Relaxed structures from a DFT study of these cases:
- MoO2Cl2 adsorbed on hydroxylated monoclinic HfO2(-111), with 2.3 terminal OH and 2.3 bridging OH per nm²
- the reaction MoO2Cl2 → MoO2Cl* + Cl* on hydroxylated monoclinic HfO2(-111), with 2.3 terminal OH and 2.3 bridging OH per nm²
- the reaction O-H* + MoO2Cl2 → O-MoO2Cl* + HCl on hydroxylated monoclinic HfO2(-111), with 2.3 terminal OH and 2.3 bridging OH per nm²

They can include metastable forms and reference structures, such as a clean host or a free molecule. Learned potentials proposed many of the starting structures, and made any amorphous part.

A slab (ClH11Hf36MoO80), relaxed in r2SCAN+rVV10 with the first 45 atoms held:
129
Lattice="11.8704 0 0 -4.9449 11.0328 0 0 0 30" pbc="T T F"
H 5.751 0.775 6.004
H 0.148 4.439 6
H 6.411 8.122 6.001
O 6.536 0.742 6.556
O 0.933 4.409 6.553
O 7.196 8.091 6.554
H 7.313 2.317 6.789
H 1.708 5.995 6.787
H -3.897 9.674 6.787
O 7.827 3.063 7.194
O 2.221 6.74 7.193
O -3.384 10.418 7.194
O 10.59 0.437 7.717
O 4.985 4.115 7.717
O -0.62 7.793 7.717
O 4.18 0.523 7.891
O -1.425 4.201 7.891
O 4.84 7.878 7.891
O 1.743 1.992 8.309
Hf 9.5 2.307 8.263
O 8.008 5.67 8.308
Hf 3.895 5.984 8.263
O 2.403 9.348 8.307
Hf -1.71 9.662 8.263
Hf 6.26 0.164 8.485
O 8.253 0.694 8.528
Hf 3.756 2.563 8.468
Hf 0.655 3.841 8.484
O 2.648 4.372 8.528
Hf -1.849 6.241 8.467
Hf 6.92 7.519 8.484
O -2.957 8.05 8.527
Hf 4.416 9.918 8.467
Hf 0.508 0.409 8.787
Hf 6.774 4.087 8.787
Hf 1.168 7.764 8.787
O 5.817 2.116 9.188
O 0.213 5.793 9.187
O 6.478 9.47 9.187
O -0.556 2.245 9.378
O 5.71 5.923 9.378
O 0.104 9.6 9.378
O 8.502 3.201 9.728
O 2.897 6.879 9.728
O -2.708 10.556 9.728
O 3.699 2.769 10.43
O -1.908 6.451 10.44
O 4.366 10.121 10.434
O 6.61 0.143 10.791
O 1.005 3.831 10.783
O 7.287 7.514 10.805
O 0.21 0.292 10.945
O 6.47 3.979 10.935
O 0.859 7.659 10.947
Hf 5.495 1.979 11.291
Hf -0.122 5.662 11.314
Hf 6.149 9.33 11.289
Hf -0.266 2.279 11.54
Hf 6 5.961 11.539
O 4.222 0.417 11.603
O -1.385 4.083 11.606
O 4.883 7.77 11.599
Hf 0.386 9.636 11.591
O 9.629 1.668 11.675
Hf 8.513 3.48 11.747
O 4.026 5.366 11.675
Hf 2.9 7.175 11.748
O -1.595 9.037 11.705
Hf -2.681 10.868 11.747
Hf 8.357 0.114 11.983
Hf 2.755 3.808 11.97
Hf -2.818 7.443 12.016
O 1.773 1.809 12.339
O 8.036 5.457 12.352
O 2.432 9.152 12.35
O 7.229 1.944 12.495
O 1.63 5.634 12.498
O -3.971 9.309 12.543
O 4.556 3.015 12.836
O -1.075 6.641 12.883
O 5.212 10.328 12.856
O -0.277 2.54 13.568
O 6.006 6.256 13.569
O 0.369 9.909 13.615
O 8.794 3.488 13.901
O 3.214 7.186 13.911
O -2.389 10.935 13.93
O 2.428 3.686 14.059
O -3.198 7.304 14.138
O 3.099 11.027 14.075
Hf 1.478 1.709 14.496
Hf 7.752 5.336 14.482
Hf 2.108 9.036 14.493
Hf -3.646 9.326 14.667
O 5.598 1.423 14.766
Hf 7.594 1.921 14.814
Hf 4.495 3.245 14.794
O -0.006 5.042 14.771
Hf 1.981 5.606 14.812
O 6.285 8.745 14.837
Hf 5.14 10.566 14.815
Hf -1.11 6.809 14.932
O 0.238 0.103 14.96
Hf -1.265 3.431 15.049
O 6.514 3.778 15.02
Hf 4.991 7.149 15.024
O 0.904 7.434 14.974
Hf -0.595 10.915 15.167
O -1.602 8.938 15.273
O 9.671 1.551 15.419
O 4.065 5.262 15.43
O 3.926 9.012 15.549
O 3.262 1.751 15.55
O 9.501 5.226 15.567
O 0.422 2.695 16.098
O 6.639 6.309 16.115
O 1.191 10.072 16.051
H 0.934 3.446 16.505
H 1.673 10.777 16.544
O 1.711 4.978 16.724
O 7.332 1.398 16.757
H 6.45 5.65 16.791
O -3.625 8.985 16.809
O -1.175 7.352 17.116
O -1.176 10.47 17.207
H 8.12 1.376 17.305
H 2.484 4.942 17.292
Mo -1.97 8.896 17.411
Cl -2.256 8.835 19.662

A slab (Cl2H12Hf36MoO80), relaxed in r2SCAN+rVV10 with the first 45 atoms held:
131
Lattice="11.8704 0 0 -4.9449 11.0328 0 0 0 30" pbc="T T F"
H 5.751 0.775 6.004
H 0.148 4.439 6
H 6.411 8.122 6.001
O 6.536 0.742 6.556
O 0.933 4.409 6.553
O 7.196 8.091 6.554
H 7.313 2.317 6.789
H 1.708 5.995 6.787
H -3.897 9.674 6.787
O 7.827 3.063 7.194
O 2.221 6.74 7.193
O -3.384 10.418 7.194
O 10.59 0.437 7.717
O 4.985 4.115 7.717
O -0.62 7.793 7.717
O 4.18 0.523 7.891
O -1.425 4.201 7.891
O 4.84 7.878 7.891
O 1.743 1.992 8.309
Hf 9.5 2.307 8.263
O 8.008 5.67 8.308
Hf 3.895 5.984 8.263
O 2.403 9.348 8.307
Hf -1.71 9.662 8.263
Hf 6.26 0.164 8.485
O 8.253 0.694 8.528
Hf 3.756 2.563 8.468
Hf 0.655 3.841 8.484
O 2.648 4.372 8.528
Hf -1.849 6.241 8.467
Hf 6.92 7.519 8.484
O -2.957 8.05 8.527
Hf 4.416 9.918 8.467
Hf 0.508 0.409 8.787
Hf 6.774 4.087 8.787
Hf 1.168 7.764 8.787
O 5.817 2.116 9.188
O 0.213 5.793 9.187
O 6.478 9.47 9.187
O -0.556 2.245 9.378
O 5.71 5.923 9.378
O 0.104 9.6 9.378
O 8.502 3.201 9.728
O 2.897 6.879 9.728
O -2.708 10.556 9.728
O 3.698 2.76 10.436
O -1.908 6.455 10.438
O 4.367 10.113 10.429
O 6.611 0.164 10.792
O 1.003 3.831 10.793
O 7.283 7.503 10.797
O 0.202 0.295 10.938
O 6.468 3.967 10.94
O 0.863 7.66 10.947
Hf 5.481 1.979 11.292
Hf -0.126 5.674 11.319
Hf 6.168 9.32 11.293
Hf -0.272 2.28 11.54
Hf 6.002 5.956 11.549
O 4.218 0.416 11.614
O -1.389 4.089 11.6
O 4.892 7.763 11.62
Hf 0.383 9.643 11.59
O 9.609 1.681 11.661
Hf 8.515 3.507 11.742
O 4.022 5.348 11.664
Hf 2.91 7.155 11.737
O -1.577 9.043 11.704
Hf -2.699 10.854 11.756
Hf 8.371 0.112 11.954
Hf 2.747 3.798 11.98
Hf -2.826 7.461 12.019
O 1.752 1.801 12.345
O 8.02 5.465 12.349
O 2.459 9.146 12.31
O 7.22 1.947 12.548
O 1.632 5.64 12.505
O -3.958 9.305 12.513
O 5.216 10.364 12.827
O 4.557 2.982 12.866
O -1.07 6.654 12.879
O -0.326 2.516 13.572
O 5.953 6.177 13.585
O 0.455 9.966 13.615
O 8.795 3.511 13.887
O 3.193 7.206 13.914
O -2.416 10.93 13.944
O 2.4 3.687 14.045
O -3.231 7.278 14.105
O 3.094 11.01 14.063
Hf 2.188 9.043 14.41
Hf 1.441 1.701 14.503
Hf 7.716 5.347 14.51
Hf 7.588 1.93 14.699
O -0.02 5.058 14.748
O 6.256 8.729 14.703
Hf 4.486 3.238 14.821
Hf 1.977 5.583 14.82
Hf -3.612 9.273 14.793
Hf 5.18 10.56 14.785
O 5.629 1.361 14.942
Hf -1.176 6.856 14.919
O 0.234 0.085 15.003
O 6.523 3.735 15.039
O 0.914 7.482 15.013
Hf -1.272 3.471 15.053
Hf 5.004 7.148 15.051
O -1.539 8.887 15.123
Hf -0.691 10.859 15.137
O 9.574 1.572 15.444
O 4.048 5.239 15.398
O 3.238 1.761 15.49
O 3.949 9.049 15.535
O 9.478 5.262 15.587
O 0.37 2.68 16.089
O 6.667 6.381 16.099
O 1.129 9.791 16.179
H 0.915 3.426 16.5
H 7.209 7.112 16.506
O 1.69 4.802 16.675
O -3.854 8.621 16.685
O 7.387 1.256 16.868
H 6.789 0.492 16.968
O -0.555 7.19 17.091
H 8.244 1.022 17.245
H 2.413 4.865 17.304
O 2.25 7.423 17.308
Mo 0.797 8.289 17.257
H -3.128 8.736 17.308
Cl -1.353 10.639 17.523
Cl 0.826 9.008 19.403
